Relaxed structures from a DFT study of these cases:
- MoCl5 adsorbed on a full inhibitor layer of butyl(dimethylamino)dimethylsilane (bound by SiMe2(nBu)(NMe2) + H* → SiC6H15* + C2H7N; 2.1 per nm²) on amorphous SiO2 with 4.1 OH per nm²
- the reaction O-H* + MoCl5 → O-MoCl4* + HCl at a full inhibitor layer of butyl(dimethylamino)dimethylsilane (bound by SiMe2(nBu)(NMe2) + H* → SiC6H15* + C2H7N; 2.1 per nm²) on amorphous SiO2 with 4.1 OH per nm²
- the reaction O-[C6H15Si]* + MoCl5 → O-MoCl4* + [C6H15Si]Cl at a full inhibitor layer of butyl(dimethylamino)dimethylsilane (bound by SiMe2(nBu)(NMe2) + H* → SiC6H15* + C2H7N; 2.1 per nm²) on amorphous SiO2 with 4.1 OH per nm²
- MoCl5 adsorbed on a full inhibitor layer of butyl(dimethylamino)dimethylsilane (bound by SiMe2(nBu)(NMe2) + H* → SiC6H15* + C2H7N; 2.1 per nm²), less one molecule per cell, on amorphous SiO2 with 4.1 OH per nm²
- the reaction O-H* + MoCl5 → O-MoCl4* + HCl at a full inhibitor layer of butyl(dimethylamino)dimethylsilane (bound by SiMe2(nBu)(NMe2) + H* → SiC6H15* + C2H7N; 2.1 per nm²), less one molecule per cell, on amorphous SiO2 with 4.1 OH per nm²
- the reaction O-[C6H15Si]* + MoCl5 → O-MoCl4* + [C6H15Si]Cl at a full inhibitor layer of butyl(dimethylamino)dimethylsilane (bound by SiMe2(nBu)(NMe2) + H* → SiC6H15* + C2H7N; 2.1 per nm²), less one molecule per cell, on amorphous SiO2 with 4.1 OH per nm²

They can include metastable forms and reference structures, such as a clean host or a free molecule. Learned potentials proposed many of the starting structures, and made any amorphous part.

A slab (C18Cl5H54MoO60Si32, net moment 1 μB), relaxed in r2SCAN+rVV10 with the first 34 atoms held:
170
Lattice="12.0481 0 0 -0.1842 12.0409 0 0 0 30" pbc="T T F"
H 6.495 8.504 6
H 1.397 2.37 6.221
H 5.891 4.253 6.189
H 11.44 11.547 6.236
O 0.269 11.591 6.618
O 0.771 2.226 6.933
O 8.161 3.645 7.092
H 10.633 4.226 7.212
Si 6.606 3.958 7.436
Si 6.571 8.685 7.449
Si 0.771 0.764 7.654
O 7.192 10.182 7.744
H 2.94 4.14 7.884
Si 9.444 3.98 8.027
O 5.941 2.668 8.148
O 7.549 7.546 8.092
O 5.076 8.57 8.086
O 2.237 0.405 8.21
O 6.488 5.182 8.481
O 9.145 0.083 8.704
O 11.695 0.874 8.784
O 9.067 5.368 8.81
O 3.884 10.753 8.875
O 9.703 2.679 8.951
Si 7.654 6.183 8.968
Si 7.948 10.878 9.001
Si 3.326 0.06 9.346
Si 10.2 1.178 9.301
Si 4.285 9.267 9.312
O 8.806 9.659 9.647
O 2.968 8.441 9.835
O 6.863 11.426 10.101
O 5.329 9.28 10.562
O 2.308 11.819 10.685
Si 3.007 4.301 9.333
O 2.983 5.892 9.508
O 4.476 1.164 9.664
Si 5.369 2.517 9.68
O 4.377 3.746 9.989
O 1.781 3.592 10.124
O 7.324 6.44 10.532
Si 2.813 7.038 10.604
O 6.522 2.627 10.849
O 10.333 1.079 10.903
Si 9.187 9.467 11.21
O 1.362 6.828 11.312
O 10.674 10.013 11.407
O 11.716 3.247 11.554
Si 1.279 3.327 11.643
O 4.094 7.051 11.617
O 8.999 7.963 11.748
Si 7.1 11.487 11.702
O 9.063 3.153 11.816
Si 4.949 8.414 11.916
Si 10.465 2.313 11.957
Si 7.626 2.423 12.035
Si 7.653 7.076 11.976
Si 1.995 0.335 12.111
O 7.966 0.848 12.055
O 8.162 10.347 12.108
O 1.979 1.962 12.194
O 0.292 11.89 12.267
O 6.393 7.976 12.501
O 1.648 4.6 12.601
Si 11.472 10.605 12.673
O 5.847 11.345 12.711
Si 1.111 6.13 12.77
O 3.958 9.336 12.797
O 7.945 5.978 13.115
O 0.425 9.394 13.055
O 2.713 11.686 13.262
O 10.775 1.758 13.437
O 11.668 6.116 13.435
O 7.214 2.717 13.587
H 3.767 3.869 13.559
O 1.906 7.17 13.754
O 10.426 11.141 13.805
Si 3.349 10.341 13.911
H 4.62 2.377 13.961
Si 1.15 8.545 14.225
H 7.869 10.146 14.212
C 4.2 3.292 14.378
Si 5.947 11.264 14.363
Si 10.424 0.583 14.504
Si 8.37 5.982 14.686
H 5.397 8.423 14.718
H 5.023 3.884 14.791
O 2.267 9.536 14.814
O 7.118 10.25 14.808
O 8.864 0.886 14.852
Si 7.494 1.736 14.872
Si 11.217 6.681 14.929
H 4.36 6.995 14.894
O 9.629 6.983 14.88
O 4.521 10.78 14.911
O 6.282 0.703 14.972
H 2.461 2.231 15.098
H 1.682 4.471 15.056
O 8.966 4.488 15.069
O -0.048 8.087 15.201
H 8.212 3.958 15.404
C 4.873 7.797 15.432
C 3.166 2.992 15.453
O 7.131 6.228 15.642
O 11.378 0.626 15.782
C 2.389 4.24 15.858
H 3.083 5.087 15.898
H 4.124 8.399 15.946
O 11.593 5.681 16.121
O 7.434 2.699 16.207
H 9.787 3.931 16.167
H 3.665 2.564 16.331
H 1.807 11.012 16.286
H 10.884 9.678 16.378
Si 6.082 7.088 16.621
H 2.126 0.67 16.67
H 2.249 7.309 16.679
H 7.715 8.918 16.809
C 1.549 11.756 17.038
Cl 10.183 3.022 17.142
H 0.993 3.237 17.167
C 1.628 4.131 17.181
Si 11.743 11.891 17.166
C 10.842 10.268 17.292
H 4.052 6.01 17.384
Si 0.556 5.634 17.465
C 1.587 7.19 17.538
C 7.099 8.36 17.515
H 9.792 10.459 17.528
H 0.956 8.079 17.603
H 3.835 10.183 17.576
H 4.219 11.887 17.661
H 5.39 4.999 17.837
C 5.063 6.038 17.801
Cl 7.89 0.276 17.865
H 2.332 3.999 18.012
H 6.457 9.08 18.028
Mo 7.747 2.597 18.089
H 11.251 9.661 18.104
C 3.725 11.074 18.206
H 7.752 7.904 18.263
Cl 7.901 4.875 18.429
H 2.215 7.162 18.433
C 2.242 11.398 18.36
C 11.572 0.769 18.742
Cl 5.584 2.45 18.711
H -0.001 1.748 18.822
H 1.746 10.538 18.832
H 10.507 0.869 18.935
C 11.594 5.586 19.025
H 10.868 6.404 19.035
H 2.319 0.188 19.067
H 11.047 4.656 19.176
C 4.975 6.614 19.22
H 4.555 7.628 19.179
H 5.473 10.638 19.431
H 11.978 0.147 19.547
C 4.411 10.86 19.548
H 5.977 6.726 19.648
H 3.161 5.558 19.697
H 0.212 5.73 19.881
Cl 8.773 2.342 20.108
H 3.952 10.034 20.099
C 4.131 5.764 20.164
H 4.333 11.755 20.17
H 4.615 4.789 20.289
H 3.402 7.381 21.41
C 3.917 6.423 21.52
H 4.869 6.619 22.018
H 3.318 5.796 22.183

A slab (C18Cl4H53MoO60Si32, net moment 1 μB), relaxed in r2SCAN+rVV10 with the first 34 atoms held:
168
Lattice="12.0481 0 0 -0.1842 12.0409 0 0 0 30" pbc="T T F"
H 6.495 8.504 6
H 1.397 2.37 6.221
H 5.891 4.253 6.189
H 11.44 11.547 6.236
O 0.269 11.591 6.618
O 0.771 2.226 6.933
O 8.161 3.645 7.092
H 10.633 4.226 7.212
Si 6.606 3.958 7.436
Si 6.571 8.685 7.449
Si 0.771 0.764 7.654
O 7.192 10.182 7.744
H 2.94 4.14 7.884
Si 9.444 3.98 8.027
O 5.941 2.668 8.148
O 7.549 7.546 8.092
O 5.076 8.57 8.086
O 2.237 0.405 8.21
O 6.488 5.182 8.481
O 9.145 0.083 8.704
O 11.695 0.874 8.784
O 9.067 5.368 8.81
O 3.884 10.753 8.875
O 9.703 2.679 8.951
Si 7.654 6.183 8.968
Si 7.948 10.878 9.001
Si 3.326 0.06 9.346
Si 10.2 1.178 9.301
Si 4.285 9.267 9.312
O 8.806 9.659 9.647
O 2.968 8.441 9.835
O 6.863 11.426 10.101
O 5.329 9.28 10.562
O 2.308 11.819 10.685
Si 3.007 4.308 9.328
O 2.993 5.901 9.48
O 4.47 1.167 9.66
Si 5.357 2.522 9.67
O 4.374 3.753 9.985
O 1.788 3.612 10.136
O 7.325 6.441 10.53
Si 2.832 7.033 10.591
O 6.505 2.632 10.833
O 10.309 1.083 10.904
Si 9.174 9.464 11.222
O 1.384 6.824 11.298
O 11.704 3.272 11.5
O 10.654 10.01 11.478
Si 1.267 3.332 11.644
O 4.112 7.038 11.599
O 9.03 3.177 11.736
Si 7.086 11.496 11.697
O 8.981 7.963 11.769
Si 10.437 2.363 11.903
Si 4.956 8.405 11.919
Si 7.6 2.462 12.019
Si 7.652 7.044 11.992
Si 1.977 0.317 12.114
O 7.899 0.873 12.113
O 8.163 10.371 12.107
O 1.945 1.949 12.185
O 0.274 11.877 12.282
O 6.393 7.955 12.512
O 1.621 4.597 12.628
O 5.804 11.267 12.644
Si 1.109 6.145 12.753
O 3.948 9.28 12.835
Si 11.419 10.639 12.75
O 7.936 5.905 13.091
O 0.322 9.423 13.229
O 11.643 6.173 13.349
O 2.684 11.637 13.261
O 10.726 1.849 13.394
O 7.202 2.851 13.554
H 3.834 3.984 13.563
H 4.554 2.375 13.682
O 1.879 7.181 13.761
Si 3.333 10.305 13.934
O 10.378 11.258 13.853
H 7.871 10.204 14.193
C 4.208 3.231 14.261
Si 1.117 8.527 14.317
Si 5.927 11.284 14.292
Si 10.38 0.726 14.496
Si 8.441 5.726 14.635
O 6.264 0.776 14.722
H 5.486 8.28 14.747
Si 7.447 1.847 14.813
H 2.305 2.34 14.762
H 5.072 3.672 14.767
O 9.126 4.249 14.811
O 7.137 10.35 14.801
O 8.841 1.048 14.932
Si 11.21 6.604 14.885
O 9.617 6.843 14.889
O 2.267 9.51 14.876
O 4.527 10.781 14.894
H 4.454 6.92 15.221
C 3.14 2.838 15.267
H 2.251 4.771 15.253
O -0.044 7.977 15.308
H 9.912 4.242 15.375
C 5.087 7.732 15.595
O 11.36 0.887 15.748
O 7.242 5.916 15.671
O 11.605 5.446 15.93
H 3.541 2.112 15.984
C 2.605 4.054 16.006
H 4.464 8.411 16.18
O 7.156 2.531 16.316
H 8.272 8.698 16.297
H 3.427 4.559 16.528
H 1.322 10.935 16.531
H 0.819 2.975 16.571
Si 6.461 7.046 16.628
H 10.51 9.945 16.625
H 2.256 6.892 16.765
H 9.166 11.044 16.943
C 1.483 3.735 17.001
Si 11.552 0.138 17.236
C 7.729 8.298 17.15
Si 0.462 5.254 17.337
C 10.167 10.755 17.275
H 1.956 0.339 17.414
C 1.061 11.543 17.404
Cl 5.421 0.237 17.511
C 1.577 6.722 17.604
H 7.265 9.143 17.666
H 1.016 7.642 17.781
H 8.455 7.846 17.832
H 1.899 3.302 17.917
Mo 6.723 2.066 18.011
H 4.598 6.27 17.996
H 2.854 9.495 17.975
C 5.688 6.242 18.127
H 5.954 5.187 18.151
H 10.344 2.011 18.337
H 10.059 10.343 18.281
H 2.196 6.536 18.488
C 11.224 1.406 18.556
H 10.606 4.295 18.609
H 0.029 2.077 18.668
C 11.307 5.119 18.741
H 0.485 9.883 18.671
C 1.22 10.699 18.677
H 10.723 6.039 18.834
Cl 4.842 2.945 18.911
C 2.609 10.1 18.857
H 3.345 10.908 18.884
Cl 7.947 3.731 19.062
Cl 7.998 0.596 19.166
H 5.851 7.958 19.446
H 11.049 0.927 19.523
C 6.049 6.879 19.473
H 7.126 6.779 19.65
H 0.981 11.306 19.56
H 11.827 4.96 19.689
H 1.987 8.449 20.122
C 2.722 9.259 20.12
H 3.712 8.808 20.216
H 4.22 6.345 20.465
H 5.524 5.2 20.701
C 5.298 6.269 20.651
H 2.545 9.866 21.011
H 5.416 8.006 21.946
C 5.644 6.937 21.974
H 6.709 6.834 22.196
H 5.087 6.501 22.805

A slab (C18H54O60Si32), relaxed in r2SCAN+rVV10 with the first 34 atoms held:
164
Lattice="12.0481 0 0 -0.1842 12.0409 0 0 0 30" pbc="T T F"
H 6.495 8.504 6
H 1.397 2.37 6.221
H 5.891 4.253 6.189
H 11.44 11.547 6.236
O 0.269 11.591 6.618
O 0.771 2.226 6.933
O 8.161 3.645 7.092
H 10.633 4.226 7.212
Si 6.606 3.958 7.436
Si 6.571 8.685 7.449
Si 0.771 0.764 7.654
O 7.192 10.182 7.744
H 2.94 4.14 7.884
Si 9.444 3.98 8.027
O 5.941 2.668 8.148
O 7.549 7.546 8.092
O 5.076 8.57 8.086
O 2.237 0.405 8.21
O 6.488 5.182 8.481
O 9.145 0.083 8.704
O 11.695 0.874 8.784
O 9.067 5.368 8.81
O 3.884 10.753 8.875
O 9.703 2.679 8.951
Si 7.654 6.183 8.968
Si 7.948 10.878 9.001
Si 3.326 0.06 9.346
Si 10.2 1.178 9.301
Si 4.285 9.267 9.312
O 8.806 9.659 9.647
O 2.968 8.441 9.835
O 6.863 11.426 10.101
O 5.329 9.28 10.562
O 2.308 11.819 10.685
Si 3.02 4.295 9.331
O 3.031 5.89 9.465
O 4.478 1.159 9.663
Si 5.37 2.51 9.663
O 4.384 3.735 9.997
O 1.799 3.6 10.146
O 7.341 6.44 10.537
Si 2.848 7.022 10.572
O 6.578 2.627 10.758
O 10.355 1.076 10.902
Si 9.195 9.478 11.214
O 1.395 6.782 11.259
O 10.675 10.035 11.452
O 11.757 3.234 11.6
O 4.128 7.043 11.58
Si 1.327 3.319 11.673
O 9.022 7.969 11.741
Si 7.097 11.49 11.704
O 9.091 3.144 11.867
Si 4.975 8.4 11.919
O 7.982 0.854 12.018
Si 10.505 2.289 11.964
Si 7.615 2.419 11.985
Si 7.682 7.08 11.982
Si 2.016 0.3 12.138
O 8.147 10.338 12.104
O 2.005 1.935 12.213
O 0.319 11.849 12.358
O 6.414 7.963 12.512
O 1.725 4.595 12.622
Si 1.188 6.139 12.742
O 5.855 11.37 12.729
Si 11.407 10.627 12.767
H 4.702 4.396 12.89
O 4.013 9.274 12.871
O 7.996 5.999 13.124
O 0.252 9.391 13.293
O 2.769 11.636 13.255
O 7.043 2.786 13.446
O 11.765 6.1 13.422
O 10.765 1.753 13.455
H 9.336 3.883 13.597
O 1.952 7.252 13.667
H 4.055 5.722 13.844
O 10.287 11.214 13.8
C 4.644 4.805 13.902
Si 3.391 10.305 13.955
H 5.654 5.086 14.205
Si 1.156 8.532 14.325
H 7.905 10.274 14.256
Si 5.951 11.354 14.387
Si 10.213 0.64 14.505
H 3.089 3.447 14.486
O 9.328 4.221 14.503
Si 8.65 5.692 14.58
H 1.034 3.03 14.729
O 8.679 1.065 14.773
Si 7.314 1.95 14.841
C 4.041 3.806 14.878
O 2.286 9.541 14.867
O 7.181 10.424 14.874
O 4.571 10.743 14.947
O 6.167 0.816 14.95
H 4.683 2.927 14.954
Si 11.382 6.511 14.983
O 9.792 6.788 14.952
H 5.957 8.162 15.259
H 2.665 6.011 15.448
O 0.121 7.893 15.387
C 0.982 2.905 15.811
O 7.569 5.673 15.773
O 10.983 0.593 15.898
H 4.732 7.067 15.915
H 0.029 2.433 16.021
O 11.8 5.399 16.047
H 1.775 2.218 16.113
O 7.152 2.892 16.125
H 7.363 3.837 16.057
C 5.592 7.686 16.172
C 3.841 4.394 16.276
C 2.679 5.404 16.355
H 4.773 4.881 16.57
H 8.606 8.581 16.641
Si 1.047 4.546 16.659
H 5.249 8.486 16.832
Si 6.986 6.735 16.946
H 1.33 11.54 16.856
H 3.698 3.583 17.001
H 2.833 6.114 17.176
H 3.454 10.071 17.284
H 8.502 11.202 17.301
Si 10.684 0.602 17.54
H 10.247 3.054 17.475
C 8.336 7.903 17.45
H 9.916 10.247 17.741
H 0.348 10.382 17.719
H 8.772 2.152 17.782
H 9.237 7.373 17.769
C 9.403 11.193 17.92
C 0.958 11.284 17.855
C 9.839 2.193 18.009
H 6.175 4.688 18.072
H 2.389 8.905 18.06
C 2.991 9.801 18.234
H 7.991 8.514 18.288
C 0.284 0.395 18.391
H 0.854 1.33 18.361
C 6.473 5.686 18.409
C 0.813 4.42 18.502
H 4.507 6.582 18.544
H 11.985 3.839 18.787
C 2.134 10.942 18.766
H 0.712 5.42 18.932
H 3.785 9.536 18.936
H 2.751 11.837 18.905
H 1.69 3.955 18.962
H 9.087 11.206 18.967
H 9.945 2.38 19.082
H 7.347 5.532 19.054
C 5.332 6.317 19.216
H 0.061 0.22 19.453
H 5.665 7.264 19.66
H 1.744 10.684 19.757
H 4.445 4.477 19.859
C 4.784 5.415 20.314
H 2.826 6.335 20.404
H 5.594 5.144 21.001
C 3.64 6.063 21.081
H 3.971 6.978 21.578
H 3.232 5.397 21.842

A slab (C18Cl5H54MoO60Si32, net moment 1 μB), relaxed in r2SCAN+rVV10 with the first 34 atoms held:
170
Lattice="12.0481 0 0 -0.1842 12.0409 0 0 0 30" pbc="T T F"
H 6.495 8.504 6
H 1.397 2.37 6.221
H 5.891 4.253 6.189
H 11.44 11.547 6.236
O 0.269 11.591 6.618
O 0.771 2.226 6.933
O 8.161 3.645 7.092
H 10.633 4.226 7.212
Si 6.606 3.958 7.436
Si 6.571 8.685 7.449
Si 0.771 0.764 7.654
O 7.192 10.182 7.744
H 2.94 4.14 7.884
Si 9.444 3.98 8.027
O 5.941 2.668 8.148
O 7.549 7.546 8.092
O 5.076 8.57 8.086
O 2.237 0.405 8.21
O 6.488 5.182 8.481
O 9.145 0.083 8.704
O 11.695 0.874 8.784
O 9.067 5.368 8.81
O 3.884 10.753 8.875
O 9.703 2.679 8.951
Si 7.654 6.183 8.968
Si 7.948 10.878 9.001
Si 3.326 0.06 9.346
Si 10.2 1.178 9.301
Si 4.285 9.267 9.312
O 8.806 9.659 9.647
O 2.968 8.441 9.835
O 6.863 11.426 10.101
O 5.329 9.28 10.562
O 2.308 11.819 10.685
Si 2.985 4.304 9.329
O 2.955 5.89 9.536
O 4.481 1.158 9.67
Si 5.367 2.514 9.668
O 4.366 3.738 9.943
O 1.768 3.591 10.133
O 7.348 6.435 10.544
Si 2.812 7.05 10.622
O 6.532 2.654 10.82
O 10.35 1.061 10.897
Si 9.198 9.477 11.214
O 1.377 6.854 11.37
O 10.693 10.001 11.429
O 11.721 3.232 11.599
O 4.105 7.079 11.611
Si 1.285 3.327 11.658
Si 7.108 11.5 11.703
O 9.014 7.973 11.753
O 9.092 3.154 11.851
Si 4.97 8.426 11.93
O 7.992 0.867 11.988
Si 10.483 2.269 11.962
Si 7.624 2.427 12.01
H 4.302 4.323 12.039
Si 7.673 7.084 11.993
Si 2.007 0.316 12.122
O 8.172 10.361 12.105
O 1.977 1.947 12.184
O 0.31 11.862 12.313
O 6.407 7.975 12.509
O 1.656 4.606 12.609
Si 11.478 10.581 12.714
O 5.871 11.404 12.735
Si 1.164 6.146 12.829
O 4.008 9.323 12.864
C 4.575 4.504 13.072
H 5.646 4.72 13.101
O 0.423 9.375 13.13
O 7.977 6.016 13.154
O 2.747 11.681 13.265
O 10.744 1.696 13.437
H 4.062 5.408 13.397
O 7.184 2.745 13.534
H 9.421 3.965 13.64
O 11.754 6.086 13.566
H 4.814 2.458 13.717
O 1.955 7.194 13.811
O 10.408 11.114 13.823
H 3.198 3.076 13.907
C 4.251 3.348 13.997
Si 3.383 10.347 13.954
Si 1.188 8.563 14.31
H 7.921 10.255 14.355
Si 5.96 11.341 14.394
Si 10.31 0.548 14.504
O 9.411 4.315 14.54
H 0.92 2.125 14.63
Si 8.607 5.726 14.631
H 0.613 3.865 14.656
O 8.744 0.852 14.757
O 7.094 10.287 14.848
Si 7.464 1.848 14.892
O 2.298 9.573 14.876
O 4.552 10.801 14.944
O 6.25 0.784 15.005
H 4.787 6.628 15.015
Si 11.304 6.674 15.046
O 9.706 6.875 15.014
H 5.728 8.12 15.184
C 0.719 2.98 15.277
O 0.001 8.1 15.299
C 4.549 3.775 15.43
H 5.409 4.445 15.41
H 2.914 5.222 15.372
C 5.237 7.312 15.734
H 11.817 2.805 15.774
O 7.514 5.615 15.797
O 11.106 0.589 15.891
H 4.854 2.928 16.046
C 3.338 4.48 16.056
H 3.378 1.107 16.172
O 7.481 2.746 16.213
H 7.617 3.704 16.157
O 11.785 5.762 16.319
H 4.434 7.757 16.324
Si 2.092 3.183 16.488
H 9.784 9.886 16.571
Si 6.513 6.512 16.83
H 8.406 10.975 16.767
H 7.955 8.493 16.89
H 1.465 11.258 16.86
C 2.942 1.632 17.027
H 3.606 5.03 16.956
C 9.354 10.664 17.209
Si 10.687 0.057 17.435
H 3.419 9.311 17.441
H 2.251 0.959 17.524
H 0.694 9.816 17.452
H 3.945 10.985 17.493
C 7.495 7.848 17.638
H 3.753 1.862 17.724
H 5.398 4.466 17.662
C 1.089 10.784 17.772
H 8.933 1.771 17.862
Cl 1.969 7.055 17.853
C 5.8 5.367 18.128
C 3.553 10.167 18.101
Mo 11.933 6.052 18.184
H 6.826 8.474 18.237
H 9.123 10.206 18.172
Cl 1.112 3.734 18.325
H 8.276 7.459 18.289
C 9.837 1.417 18.36
Cl 9.915 4.941 18.42
Cl 10.932 8.051 18.363
C -0.015 11.641 18.393
H 10.496 2.274 18.504
H 4.929 5.909 18.529
H 0.603 0.539 18.763
H 4.309 9.907 18.846
C 2.239 10.56 18.759
H 7.483 4.275 18.912
C 6.691 4.928 19.29
H 11.66 11.144 19.301
H 2.39 11.477 19.34
H 9.555 1.052 19.353
H 1.932 9.796 19.481
H 7.196 5.785 19.747
H 5.405 3.32 19.889
C 5.915 4.168 20.36
Cl 0.304 5.871 20.427
H 5.126 4.813 20.764
H 7.589 3.007 21.096
C 6.813 3.671 21.485
H 7.314 4.504 21.982
H 6.248 3.122 22.239

A slab (C12Cl4H39MoO60Si31, net moment 1 μB), relaxed in r2SCAN+rVV10 with the first 34 atoms held:
147
Lattice="12.0481 0 0 -0.1842 12.0409 0 0 0 30" pbc="T T F"
H 6.495 8.504 6
H 1.397 2.37 6.221
H 5.891 4.253 6.189
H 11.44 11.547 6.235
O 0.269 11.591 6.618
O 0.771 2.226 6.933
O 8.161 3.645 7.092
H 10.633 4.226 7.212
Si 6.606 3.958 7.436
Si 6.571 8.685 7.449
Si 0.771 0.764 7.654
O 7.192 10.182 7.744
H 2.94 4.14 7.884
Si 9.444 3.98 8.027
O 5.941 2.668 8.148
O 7.549 7.546 8.092
O 5.076 8.57 8.086
O 2.237 0.405 8.21
O 6.488 5.182 8.481
O 9.145 0.083 8.704
O 11.695 0.874 8.784
O 9.067 5.368 8.81
O 3.884 10.753 8.875
O 9.703 2.679 8.951
Si 7.654 6.183 8.968
Si 7.948 10.878 9.001
Si 3.326 0.06 9.346
Si 10.2 1.178 9.301
Si 4.285 9.267 9.312
O 8.806 9.659 9.647
O 2.968 8.441 9.835
O 6.863 11.426 10.101
O 5.329 9.28 10.562
O 2.308 11.819 10.685
Si 3.022 4.301 9.334
O 3.019 5.896 9.478
O 4.475 1.163 9.663
Si 5.371 2.513 9.667
O 4.391 3.745 9.991
O 1.81 3.61 10.162
O 7.315 6.459 10.522
Si 2.849 7.027 10.588
O 6.564 2.631 10.78
O 10.345 1.077 10.901
Si 9.19 9.476 11.218
O 1.407 6.791 11.302
O 10.67 10.02 11.474
O 11.747 3.25 11.558
O 4.126 7.044 11.601
Si 1.316 3.317 11.679
O 9.008 7.965 11.745
Si 7.096 11.491 11.706
Si 10.499 2.307 11.942
O 9.082 3.154 11.858
Si 4.963 8.414 11.923
O 7.974 0.857 12.026
Si 7.611 2.422 12.003
Si 7.653 7.092 11.964
Si 2.008 0.3 12.134
O 8.156 10.349 12.106
O 1.99 1.933 12.215
O 0.309 11.85 12.322
O 6.409 7.995 12.505
O 1.69 4.58 12.661
O 5.851 11.356 12.724
Si 1.17 6.122 12.768
Si 11.424 10.625 12.769
O 3.977 9.284 12.855
O 7.917 5.962 13.068
O 0.298 9.389 13.262
O 2.733 11.628 13.268
O 10.789 1.791 13.431
O 11.694 6.115 13.371
O 7.084 2.779 13.487
H 9.361 3.914 13.609
O 1.911 7.189 13.753
O 10.356 11.229 13.844
Si 3.369 10.301 13.961
Si 1.147 8.52 14.334
H 7.929 10.281 14.317
Si 5.951 11.326 14.383
Si 10.304 0.685 14.514
O 9.35 4.295 14.497
Si 8.53 5.694 14.544
O 8.745 1.02 14.783
Si 7.376 1.905 14.864
H 4.645 6.605 14.9
Si 11.215 6.611 14.853
O 9.633 6.866 14.883
H 5.68 8.052 14.913
O 2.282 9.514 14.883
O 7.137 10.339 14.863
O 4.557 10.743 14.939
O 6.22 0.781 14.95
O 0 7.927 15.331
C 5.158 7.327 15.54
O 7.428 5.616 15.696
O 11.158 0.77 15.861
O 11.607 5.462 15.987
H 7.398 3.777 16.094
H 4.401 7.869 16.111
O 7.264 2.82 16.167
H 10.525 9.823 16.529
Si 6.385 6.52 16.674
H 8.937 10.584 16.697
H 7.856 8.483 16.824
H 1.707 11.334 16.775
Cl 2.334 5.949 16.984
H 5.148 4.495 17.236
C 9.926 10.488 17.155
H 3.926 10.008 17.274
Si 10.903 0.118 17.388
C 7.408 7.797 17.545
H 0.805 10.024 17.508
Mo 0.171 5.506 17.695
C 1.304 10.976 17.728
H 8.83 1.42 17.807
C 5.623 5.284 17.834
H 2.946 8.725 17.99
H 8.208 7.347 18.136
H 9.785 9.993 18.12
H 6.782 8.394 18.216
C 3.446 9.676 18.196
C 9.772 1.246 18.334
H 7.481 4.275 18.332
C 0.299 11.992 18.275
H 0.958 0.934 18.354
H 4.801 5.778 18.367
H 10.231 2.22 18.514
Cl 10.112 5.089 18.567
Cl 0.927 3.641 18.689
C 2.451 10.712 18.7
C 6.591 4.66 18.843
H 5.655 2.738 18.936
Cl 0.235 7.397 18.908
H 4.229 9.487 18.934
H 2.967 11.657 18.907
H 9.535 0.806 19.306
H 0.033 11.717 19.306
H 6.953 5.431 19.533
C 5.972 3.517 19.638
H 2.027 10.382 19.655
H 5.062 3.874 20.134
H 7.848 2.584 20.175
C 6.936 2.935 20.662
H 6.496 2.093 21.199
H 7.225 3.687 21.4
